Relaxed surfaces of LaCuSb2 (P4/nmm)

Miller indices refer to the conventional cell with roughly a = 4.4 Å, c = 10.3 Å. A slab's termination, or an adsorbate's site, needn't be the most stable one. Unless it was free, the lattice is the bulk crystal's, which may come from another functional.

A (102) slab (6 Cu, 6 La and 12 Sb atoms), relaxed in RPBE:
24
Lattice="4.4494 0 0 0 13.7507 0 0 0 24.1379" pbc="T T F"
Sb 1.112 4.557 7.881
La 1.112 1.284 8.116
Cu 1.112 11.464 8.192
Sb 1.112 8.904 8.463
Sb 3.337 12.8 8.509
Cu 3.337 10.161 9.31
Sb 3.337 3.446 9.526
La 3.337 6.801 9.65
La 1.112 12.092 11.128
Cu 1.112 8.68 11.17
Sb 1.112 1.816 11.34
Sb 1.112 6.086 12.019
Sb 3.337 9.897 12.119
Sb 3.337 0.417 12.798
La 3.337 3.892 13.01
Cu 3.337 7.304 12.968
La 1.112 9.182 14.488
Sb 1.112 12.537 14.612
Cu 1.112 5.822 14.828
Sb 1.112 3.183 15.629
Sb 3.337 7.08 15.675
Cu 3.337 4.519 15.946
La 3.337 0.948 16.022
Sb 3.337 11.427 16.257

A (102) slab with H added as an adsorbate (12 Cu, 1 H, 12 La and 24 Sb atoms), relaxed in RPBE with the first 26 atoms held:
49
Lattice="8.8989 0 0 0 13.7507 0 0 0 24.1379" pbc="T T F"
Sb 1.112 4.557 6.631
Sb 5.562 4.557 6.631
La 1.112 1.284 6.866
La 5.562 1.284 6.866
Cu 1.112 11.464 6.942
Cu 5.562 11.464 6.942
Sb 1.112 8.904 7.213
Sb 5.562 8.904 7.213
Sb 3.337 12.8 7.259
Sb 7.786 12.8 7.259
Cu 3.337 10.161 8.06
Cu 7.786 10.161 8.06
Sb 3.337 3.446 8.276
Sb 7.786 3.446 8.276
La 3.337 6.801 8.4
La 7.786 6.801 8.4
Cu 1.112 8.68 9.92
Cu 5.562 8.68 9.92
La 1.112 12.092 9.878
La 5.562 12.092 9.878
Sb 1.112 1.816 10.09
Sb 5.562 1.816 10.09
Sb 1.112 6.086 10.769
Sb 5.562 6.086 10.769
Sb 3.337 9.897 10.869
Sb 7.786 9.897 10.869
Sb 3.33 0.467 11.571
Sb 7.794 0.467 11.571
Cu 3.337 7.292 11.727
Cu 7.787 7.292 11.727
La 3.35 3.887 11.774
La 7.773 3.887 11.774
La 1.112 9.163 13.223
La 5.562 9.187 13.229
Sb 1.112 12.5 13.307
Sb 5.562 12.555 13.414
Cu 1.112 5.887 13.527
Cu 5.562 5.768 13.662
Sb 1.112 3.297 14.221
Sb 5.562 3.09 14.378
Sb 3.346 7.078 14.434
Sb 7.777 7.078 14.434
Cu 3.391 4.513 14.709
Cu 7.733 4.513 14.709
La 3.121 0.949 14.926
La 8.002 0.949 14.926
Sb 3.317 11.387 14.966
Sb 7.806 11.387 14.966
H 1.112 0.682 16.042

A (102) slab with H added as an adsorbate (12 Cu, 1 H, 12 La and 24 Sb atoms), relaxed in RPBE with the first 26 atoms held:
49
Lattice="8.8989 0 0 0 13.7507 0 0 0 24.1379" pbc="T T F"
Sb 1.112 4.557 6.631
Sb 5.562 4.557 6.631
La 1.112 1.284 6.866
La 5.562 1.284 6.866
Cu 1.112 11.464 6.942
Cu 5.562 11.464 6.942
Sb 1.112 8.904 7.213
Sb 5.562 8.904 7.213
Sb 3.337 12.8 7.259
Sb 7.786 12.8 7.259
Cu 3.337 10.161 8.06
Cu 7.786 10.161 8.06
Sb 3.337 3.446 8.276
Sb 7.786 3.446 8.276
La 3.337 6.801 8.4
La 7.786 6.801 8.4
Cu 1.112 8.68 9.92
Cu 5.562 8.68 9.92
La 1.112 12.092 9.878
La 5.562 12.092 9.878
Sb 1.112 1.816 10.09
Sb 5.562 1.816 10.09
Sb 1.112 6.086 10.769
Sb 5.562 6.086 10.769
Sb 3.337 9.897 10.869
Sb 7.786 9.897 10.869
Sb 7.786 0.422 11.524
Sb 3.337 0.503 11.588
La 7.786 3.859 11.678
Cu 3.337 7.31 11.697
La 3.337 3.935 11.817
Cu 7.786 7.271 11.793
La 1.141 9.155 13.253
La 5.534 9.155 13.253
Sb 1.128 12.533 13.414
Sb 5.546 12.533 13.414
Cu 1.005 5.831 13.542
Cu 5.669 5.831 13.542
Sb 1.046 3.169 14.118
Sb 5.628 3.169 14.118
Sb 3.337 6.839 14.377
Sb 7.786 7.13 14.523
La 7.786 0.96 14.743
Cu 7.786 4.554 14.661
La 3.337 1.1 14.936
Sb 7.786 11.405 15.012
Cu 3.337 4.252 15.082
Sb 3.337 11.441 15.07
H 3.337 3.088 16.245

A (102) slab with H added as an adsorbate (12 Cu, 1 H, 12 La and 24 Sb atoms), relaxed in RPBE with the first 26 atoms held:
49
Lattice="8.8989 0 0 0 13.7507 0 0 0 24.1379" pbc="T T F"
Sb 1.112 4.557 6.631
Sb 5.562 4.557 6.631
La 1.112 1.284 6.866
La 5.562 1.284 6.866
Cu 1.112 11.464 6.942
Cu 5.562 11.464 6.942
Sb 1.112 8.904 7.213
Sb 5.562 8.904 7.213
Sb 3.337 12.8 7.259
Sb 7.786 12.8 7.259
Cu 3.337 10.161 8.06
Cu 7.786 10.161 8.06
Sb 3.337 3.446 8.276
Sb 7.786 3.446 8.276
La 3.337 6.801 8.4
La 7.786 6.801 8.4
Cu 1.112 8.68 9.92
Cu 5.562 8.68 9.92
La 1.112 12.092 9.878
La 5.562 12.092 9.878
Sb 1.112 1.816 10.09
Sb 5.562 1.816 10.09
Sb 1.112 6.086 10.769
Sb 5.562 6.086 10.769
Sb 3.337 9.897 10.869
Sb 7.786 9.897 10.869
Sb 3.315 0.403 11.547
Sb 7.808 0.403 11.547
Cu 3.341 7.305 11.71
Cu 7.783 7.305 11.71
La 3.34 3.867 11.755
La 7.783 3.867 11.755
La 1.112 9.17 13.244
Sb 5.562 12.578 13.24
La 5.562 9.192 13.297
Sb 1.112 12.52 13.391
Cu 1.112 5.766 13.597
Cu 5.562 5.776 13.602
Sb 1.112 3.125 14.381
Sb 5.562 3.125 14.377
Sb 3.328 7.026 14.413
Sb 7.795 7.026 14.413
Cu 3.336 4.461 14.696
Cu 7.787 4.461 14.696
La 3.335 0.88 14.77
La 7.788 0.88 14.77
Sb 3.518 11.285 15.015
Sb 7.605 11.285 15.015
H 5.562 10.557 15.356
